Relaxed crystal structures

Fe5GaAl2 (P4/mmm), relaxed in r2SCAN:
{"group": "P4/mmm", "cell": {"a": 4.331, "c": 5.366}, "sites": [["Al", "1a", 0, 0, 0], ["Al", "1d", 0.5, 0.5, 0.5], ["Fe", "1c", 0.5, 0.5, 0], ["Ga", "1b", 0, 0, 0.5], ["Fe", "4i", 0, 0.5, 0.2483]]}

Fe5GaAl2 (P4/mmm), relaxed in r2SCAN:
{"group": "P4/mmm", "cell": {"a": 4.037, "c": 5.693}, "sites": [["Al", "1a", 0, 0, 0], ["Al", "1d", 0.5, 0.5, 0.5], ["Fe", "1c", 0.5, 0.5, 0], ["Ga", "1b", 0, 0, 0.5], ["Fe", "4i", 0, 0.5, 0.2486]]}

Fe5GaGe2 (Cmcm), relaxed in r2SCAN:
{"group": "Cmcm", "cell": {"a": 12.483, "b": 6.929, "c": 4.799}, "sites": [["Fe", "8e", 0.332, 0, 0], ["Fe", "4c", 0, 0.1677, 0.25], ["Fe", "8g", 0.1157, 0.8843, 0.25], ["Ga", "4c", 0, 0.5936, 0.25], ["Ge", "8g", 0.3009, 0.6993, 0.25]]}

Fe5Ga3Ge2 (C2/m), relaxed in r2SCAN:
{"group": "C2/m", "cell": {"a": 6.94, "b": 4.408, "c": 9.188, "beta": 111.9}, "sites": [["Fe", "2a", 0, 0, 0], ["Fe", "4i", 0.1976, 0, 0.796], ["Fe", "4i", 0.4009, 0, 0.6025], ["Ga", "2c", 0, 0, 0.5], ["Ga", "4i", 0.3958, 0, 0.0941], ["Ge", "4i", 0.2022, 0, 0.3005]]}
